Relaxed surfaces of LaYB2O6 (P21/c)

Miller indices refer to the conventional cell with roughly a = 10.2 Å, b = 5.7 Å, c = 9.6 Å, beta = 123.7°. A slab's termination, or an adsorbate's site, needn't be the most stable one. Unless it was free, the lattice is the bulk crystal's, which may come from another functional.

A (011) slab (24 B, 12 La, 72 O and 12 Y atoms), relaxed in r2SCAN:
120
Lattice="10.1909 0 0 4.8364 9.8315 0 0 0 29.0211" pbc="T T F"
O 10.166 1.86 7.95
O 7.449 1.735 7.982
O 2.435 1.908 8.051
O 5.037 1.491 8.211
B 1.193 1.384 8.304
B 6.333 1.145 8.512
O 7.408 7.511 8.533
La 13.67 9.517 8.477
Y 8.321 9.629 8.454
O 12.551 7.125 8.738
O 9.734 7.763 8.682
B 8.624 6.986 8.849
O 4.666 7.501 8.846
B 3.608 6.617 8.927
O 1.213 0.157 8.984
La 8.793 3.417 9.116
Y 3.883 3.188 9.224
O 3.918 5.339 9.32
O 6.57 0.102 9.393
O 8.724 5.797 9.549
O 6.335 3.959 9.671
O 11.222 4.38 9.724
La 6.151 6.331 10.346
Y 11.013 6.608 10.264
B 11.367 3.314 10.541
O 3.647 0.053 10.562
B 6.297 3.004 10.654
O 13.847 9.732 10.812
O 10.245 2.587 10.929
O 2.406 2.796 10.927
O 7.456 2.406 11.08
O 5.082 2.547 11.089
B 8.616 8.702 11.244
B 13.725 8.462 11.368
La 1.233 0.37 11.477
Y 6.521 0.232 11.622
O 12.472 7.971 11.557
O 9.844 8.231 11.621
O 7.485 8.052 11.657
O 4.674 7.845 11.817
O 10.402 5.425 12.362
O 7.548 5.115 12.501
O 5.173 5.04 12.652
O 2.593 5.192 12.719
Y 3.711 3.144 12.871
B 11.49 4.784 12.892
La 8.917 3.034 13.022
B 6.404 4.578 13.048
O 2.738 0.991 13.347
O 5.118 0.862 13.395
O 7.788 0.601 13.516
O 10.141 0.834 13.525
O 11.318 3.595 13.586
La 8.825 6.936 13.604
Y 3.932 6.715 13.719
B 3.891 0.374 13.769
B 9.02 0.088 13.867
O 6.508 3.518 13.911
O 6.356 7.416 14.352
O 11.195 7.801 14.425
O 14.023 8.794 14.596
O 8.671 9.179 14.669
O 3.682 3.245 15.11
B 11.362 6.675 15.154
Y 6.259 0.048 15.302
B 6.3 6.389 15.252
O 9.063 3.167 15.435
La 6.202 9.658 15.417
O 10.24 5.929 15.496
O 12.593 6.161 15.505
O 5.073 5.901 15.626
O 7.453 5.772 15.674
B 3.787 2.185 15.973
La 11.465 3.728 15.999
B 8.891 1.978 16.129
Y 6.479 3.619 16.15
O 7.598 1.571 16.302
O 5.018 1.723 16.369
O 2.643 1.648 16.521
O 9.98 1.337 16.66
O 10.353 8.749 17.204
Y 3.67 6.53 17.399
O 5.183 8.363 17.4
O 7.543 8.542 17.364
La 8.958 6.393 17.544
O 12.746 8.623 17.464
B 11.493 8.132 17.653
B 6.411 7.892 17.777
O 5.109 4.216 17.932
O 2.735 4.357 17.942
O 7.785 3.967 18.094
O 10.136 4.175 18.093
O 11.371 6.862 18.209
B 3.894 3.758 18.367
B 9.014 3.449 18.48
O 6.544 6.71 18.459
La 4.04 0.431 18.675
Y 9.369 0.155 18.757
O 9.16 2.383 19.297
O 3.856 2.803 19.35
O 1.467 0.965 19.472
O 3.621 6.661 19.628
O 6.273 1.423 19.701
Y 6.308 3.575 19.797
La 11.589 3.346 19.905
O 8.978 6.605 20.037
B 6.583 0.145 20.094
O 10.361 9.093 20.175
B 6.403 9.608 20.173
O 5.293 8.831 20.339
O 12.667 9.469 20.283
B 3.858 5.618 20.509
La 11.548 7.077 20.544
O 7.619 9.083 20.488
Y 6.707 6.965 20.567
B 8.998 5.379 20.717
O 5.153 5.272 20.81
O 7.756 4.855 20.97
O 2.742 5.028 21.04
O 10.216 4.902 21.071

A (011) slab (24 B, 12 La, 72 O and 12 Y atoms), relaxed in r2SCAN:
120
Lattice="10.1909 0 0 4.8364 9.8315 0 0 0 29.9319" pbc="T T F"
O 6.321 1.057 8.205
O 1.416 1.491 8.322
O 4.854 5.467 8.542
B 1.408 0.2 8.758
O 12.561 5.432 8.782
O 8.891 6.5 8.828
B 11.189 9.661 8.789
O 5.117 9.233 8.929
B 3.659 5.042 9.025
O 12.321 8.864 8.974
La 5.975 3.061 9.067
O 7.402 9.389 9.182
La 6.416 7.177 9.333
B 8.825 5.266 9.369
O 10.079 9.08 9.37
Y 11.707 3.254 9.455
Y 11.078 7.043 9.601
O 7.614 4.67 9.682
O 9.987 4.647 9.819
O 3.732 3.887 9.87
O 7.477 1.819 10.719
O 10.316 1.888 10.833
La 13.795 9.469 10.752
O 5.132 1.776 11.009
Y 8.666 9.604 10.966
O 2.464 1.879 11.089
O 4.792 7.181 11.231
B 1.255 1.244 11.279
B 6.374 1.214 11.274
O 12.601 7.057 11.424
O 7.618 7.42 11.479
O 9.986 7.3 11.584
B 3.659 6.567 11.726
O 1.222 0.012 11.828
La 8.799 3.516 11.827
B 8.758 6.794 11.91
O 6.473 0.07 11.98
Y 3.832 3.383 12.145
O 6.257 4.048 12.448
O 11.398 4.289 12.454
O 3.811 5.566 12.655
O 8.698 5.739 12.777
O 8.657 9.765 13.285
B 6.264 3.064 13.417
B 11.404 3.266 13.365
La 6.187 6.332 13.402
Y 11.241 6.438 13.354
O 13.851 9.68 13.376
O 10.247 2.622 13.718
O 7.424 2.425 13.759
O 5.065 2.644 13.921
O 2.404 2.766 13.85
B 8.716 8.64 14.04
B 13.766 8.52 14.077
Y 6.489 0.208 14.194
La 1.289 0.326 14.212
O 12.53 7.991 14.37
O 9.926 8.087 14.414
O 4.704 7.938 14.63
O 7.562 8.084 14.563
O 10.323 5.275 15.302
O 7.465 5.129 15.369
O 5.102 5.126 15.518
O 12.689 5.222 15.562
La 8.902 3.055 15.72
Y 3.702 3.173 15.738
B 6.311 4.573 15.891
B 11.452 4.692 15.855
O 5.126 0.737 16.011
O 7.786 0.615 16.082
O 10.135 0.759 16.214
O 2.767 0.956 16.173
B 3.927 0.318 16.515
La 8.84 6.881 16.53
B 8.977 0.115 16.567
O 6.371 3.448 16.647
O 11.367 3.533 16.556
Y 3.786 6.775 16.578
O 6.33 7.473 17.155
O 11.216 7.646 17.276
O 13.82 8.924 17.478
O 8.77 9.164 17.484
Y 11.195 9.83 17.787
O 3.718 3.311 17.952
B 6.269 6.419 18.022
O 8.969 3.369 18.104
La 6.229 9.697 18.105
B 11.368 6.646 18.206
O 5.041 5.912 18.348
O 7.409 5.793 18.453
O 12.617 6.156 18.508
B 8.936 2.138 18.652
B 3.817 2.167 18.658
O 10.236 6.032 18.701
O 7.727 1.503 18.843
O 5.059 1.605 18.923
Y 6.362 3.609 18.966
O 10.066 1.494 19.099
O 2.714 1.562 19.213
La 11.423 3.744 19.18
O 5.04 8.566 20.113
O 11.296 9.326 20.061
O 7.413 8.543 20.25
Y 3.95 6.169 20.331
Y 8.674 0.127 20.477
O 4.949 4.133 20.562
La 8.612 6.036 20.599
B 6.202 7.947 20.563
O 7.625 3.824 20.75
La 4.216 0.32 20.865
B 11.368 8.171 20.907
O 9.911 3.979 21.003
O 2.706 4.348 20.958
B 3.838 3.552 21.143
O 6.137 6.713 21.104
O 12.657 7.781 21.15
B 8.782 3.181 21.174
O 10.173 7.745 21.39
O 8.775 1.89 21.61
O 3.87 2.324 21.727

A (110) slab (24 B, 12 La, 72 O and 12 Y atoms), relaxed in r2SCAN:
120
Lattice="9.5961 0 0 -3.9099 10.2354 0 0 0 29.7839" pbc="T T F"
O 0.49 6.983 8.039
O -0.897 2.893 8.134
O 2.973 6.925 8.17
B 8.59 1.591 8.514
B 1.7 6.595 8.521
O -2.948 8.187 8.748
O 0.086 0.787 8.813
O 7.377 0.944 8.776
Y -0.505 4.823 8.906
O 4.761 2.878 9.059
O 2.422 3.01 9.086
Y 3.757 4.937 9.067
B 3.537 2.24 9.181
La 4.365 8.946 9.228
B 6.677 6.943 9.306
La -0.551 8.684 9.441
O 1.602 5.572 9.519
O 3.483 0.929 9.649
O 5.543 6.213 9.569
O -1.702 6.471 9.756
O 1.871 9.228 10.01
O 7.291 3.882 10.529
La 5.972 1.444 10.606
La 1.193 1.448 10.775
O 0.045 3.823 10.811
B 1.99 8.218 10.943
B -1.209 3.252 11.012
O 3.841 4.934 11.244
O 3.215 7.769 11.313
O 5.513 9.575 11.259
O 0.826 7.625 11.404
O -1.758 9.125 11.504
O 8.334 2.01 11.556
B -3.081 8.736 11.649
B 3.811 3.683 11.842
Y 6.162 5.374 11.817
Y 1.415 5.34 11.883
O 2.588 3.163 12.143
O 4.984 3.117 12.22
O 6.188 7.563 12.267
O 4.581 0.145 12.696
O -0.775 6.007 12.681
O 6.966 0.04 12.913
B -0.933 4.824 13.348
Y -0.476 8.189 13.304
Y 4.145 8.16 13.346
B 1.806 9.85 13.253
O 1.117 1.195 13.371
O 7.413 4.289 13.547
O 0.192 4.112 13.681
O 4.878 5.88 13.744
O 2.506 5.991 13.722
La 8.323 1.792 13.985
B 1.131 -0.001 14.052
La 3.503 1.833 14.117
B 3.656 5.344 14.076
O 1.675 8.761 14.091
O 5.616 9.646 14.399
O -1.592 9.728 14.495
O 5.984 2.273 14.92
O 3.612 4.223 14.864
O -2.318 7.003 15.289
O 0.07 7.086 15.385
B 5.94 1.152 15.708
La 6.093 4.662 15.667
B -1.131 6.496 15.732
O 4.011 7.97 15.693
La 1.273 4.703 15.799
O 4.718 0.615 16.04
O 7.091 0.505 16.062
O -0.192 2.384 16.103
O 2.183 2.206 16.237
B 0.933 1.672 16.436
O -1.117 5.301 16.413
Y 1.541 8.571 16.438
B 3.88 6.881 16.531
Y 6.162 8.542 16.48
O 2.63 6.456 16.871
O 0.775 0.488 17.103
O 5.015 6.351 17.088
O -0.502 9.168 17.517
O 7.008 3.333 17.641
O 4.612 3.379 17.564
Y 8.181 1.155 17.901
B 5.785 2.812 17.942
Y 3.434 1.122 17.967
B -0.829 7.995 18.135
O 1.262 4.486 18.228
O -2.151 7.606 18.28
O 4.86 9.106 18.38
O 5.755 1.562 18.54
O 0.173 7.156 18.524
O 2.471 8.962 18.47
B 1.209 3.244 18.772
B 3.696 8.513 18.841
O -0.045 2.673 18.973
La -1.193 5.047 19.009
La 3.624 5.051 19.178
O 2.306 2.614 19.254
O 3.815 7.503 19.774
O 1.702 0.024 20.028
O 6.113 5.567 20.135
O 4.053 0.282 20.215
O 7.994 0.924 20.265
La 6.237 8.047 20.343
B -0.991 9.788 20.477
B 6.059 4.256 20.603
La 1.321 7.785 20.556
Y 5.839 1.559 20.717
O 7.174 3.486 20.698
O 4.835 3.618 20.725
Y 0.505 1.672 20.878
O 2.219 5.552 21.008
O -0.086 5.709 20.971
O -0.962 8.544 21.036
B 1.006 4.905 21.27
B 3.987 10.136 21.263
O 0.897 3.602 21.65
O 2.713 9.806 21.614
O 5.196 9.748 21.745

A (100) slab (16 B, 8 La, 48 O and 8 Y atoms), relaxed in r2SCAN:
80
Lattice="5.7657 0 0 0 9.5961 0 0 0 31.0906" pbc="T T F"
O 3.618 2.782 7.883
O 5.03 7.58 7.883
La 4.336 0.397 8.068
La 4.313 5.195 8.068
O 0.562 4.074 8.453
O 2.321 8.872 8.453
O 0.455 1.653 8.808
O 2.428 6.451 8.808
B 3.333 2.745 9.22
B 0.454 2.958 9.235
B 5.316 7.543 9.22
B 2.429 7.756 9.235
O 3.269 1.553 9.896
O 3.302 3.928 9.944
O 5.38 6.351 9.896
O 5.346 8.726 9.944
Y 1.387 0.476 10.58
O 0.398 3.193 10.605
Y 1.496 5.274 10.58
O 2.485 7.991 10.605
O 5.349 0.736 12.031
O 3.3 5.534 12.031
Y 4.413 3.437 12.056
Y 4.235 8.235 12.056
O 2.454 0.021 12.681
O 2.504 2.415 12.684
O 0.429 4.819 12.681
O 0.379 7.213 12.684
B 2.481 1.23 13.341
B 0.402 6.028 13.341
B 5.296 0.956 13.379
B 3.353 5.754 13.379
O 5.282 2.229 13.896
O 3.366 7.027 13.896
O 3.523 4.679 14.214
O 5.125 9.477 14.214
O 2.36 1.212 14.718
O 0.523 6.01 14.718
La 1.418 3.577 14.813
La 1.465 8.375 14.813
La 4.301 1.221 16.278
La 4.348 6.019 16.278
O 5.243 3.586 16.373
O 3.406 8.384 16.373
O 0.64 0.119 16.877
O 2.243 4.917 16.877
O 2.399 2.569 17.195
O 0.484 7.367 17.195
B 5.363 3.568 17.75
B 2.413 3.842 17.711
B 3.285 8.366 17.75
B 0.47 8.64 17.711
O 5.387 2.383 18.407
O 5.337 4.777 18.41
O 3.262 7.181 18.407
O 3.311 9.575 18.41
Y 1.53 1.361 19.035
Y 1.352 6.159 19.035
O 2.466 4.062 19.06
O 0.417 8.86 19.06
O 3.28 1.605 20.486
Y 4.269 4.322 20.511
O 5.368 6.403 20.486
Y 4.379 9.12 20.511
O 0.419 0.87 21.147
O 2.463 5.668 21.147
O 0.386 3.246 21.194
O 2.497 8.044 21.194
B 3.337 1.84 21.856
B 0.45 2.054 21.871
B 5.312 6.638 21.856
B 2.433 6.852 21.871
O 3.338 3.146 22.283
O 5.311 7.944 22.283
O 3.445 0.724 22.638
O 5.204 5.522 22.638
La 1.453 4.401 23.023
La 1.43 9.199 23.023
O 0.736 2.016 23.208
O 2.147 6.815 23.208

A (10-1) slab (16 B, 8 La, 48 O and 8 Y atoms), relaxed in r2SCAN:
80
Lattice="5.7657 0 0 0 9.317 0 0 0 32.047" pbc="T T F"
O 5.077 4.564 8.235
O 3.657 8.939 8.187
La 4.378 2.093 8.276
Y 4.338 6.728 8.569
O 0.531 0.852 8.847
O 2.416 3.21 8.837
O 0.521 7.721 8.788
O 2.447 5.651 8.977
B 0.493 8.922 9.411
B 2.403 4.397 9.507
B 3.455 9.051 9.527
B 5.28 4.479 9.582
O 3.52 0.933 10.183
O 5.258 3.261 10.218
O 3.393 7.914 10.318
O 5.286 5.619 10.368
O 0.478 8.862 10.817
O 2.298 4.354 10.903
La 1.428 1.92 10.965
Y 1.511 6.678 10.973
Y 4.449 8.756 12.337
O 5.227 1.716 12.536
La 4.226 4.162 12.451
O 3.269 6.638 12.594
O 2.498 0.439 12.889
O 0.386 7.425 13.005
O 2.337 2.774 13.205
O 0.536 5.08 13.223
B 2.461 1.503 13.724
B 0.439 6.316 13.795
B 5.269 1.681 13.904
B 3.25 6.548 13.967
O 5.349 0.48 14.558
O 5.078 2.818 14.641
O 3.345 5.297 14.551
O 3.287 7.651 14.761
O 2.429 1.373 15.097
O 0.493 6.43 15.17
La 1.434 3.877 15.306
Y 1.372 8.614 15.495
Y 4.255 1.453 16.552
La 4.317 6.191 16.741
O 3.376 3.637 16.877
O 5.312 8.695 16.95
O 0.404 2.416 17.286
O 2.196 7.249 17.406
O 2.466 0.271 17.489
O 0.462 4.771 17.496
B 0.368 3.519 18.08
B 2.386 8.387 18.143
B 3.322 3.751 18.252
B 5.344 8.565 18.323
O 3.419 4.987 18.824
O 5.22 7.293 18.842
O 3.269 2.642 19.042
O 5.381 0.311 19.158
O 0.386 3.43 19.453
O 2.344 8.352 19.511
La 1.343 5.906 19.596
Y 1.566 1.312 19.71
Y 4.394 3.39 21.074
O 5.181 5.713 21.144
La 4.311 8.147 21.082
O 3.361 1.205 21.23
O 0.51 2.154 21.729
O 2.404 4.449 21.679
O 2.375 6.806 21.829
O 0.637 9.135 21.864
B 0.572 1.017 22.52
B 2.397 5.588 22.465
B 5.286 5.67 22.54
B 3.376 1.146 22.636
O 5.33 4.416 23.07
O 5.298 6.857 23.21
O 3.414 9.215 23.2
O 3.404 2.346 23.259
Y 1.455 3.339 23.478
O 2.194 5.504 23.812
La 1.496 7.974 23.771
O 0.775 1.128 23.86
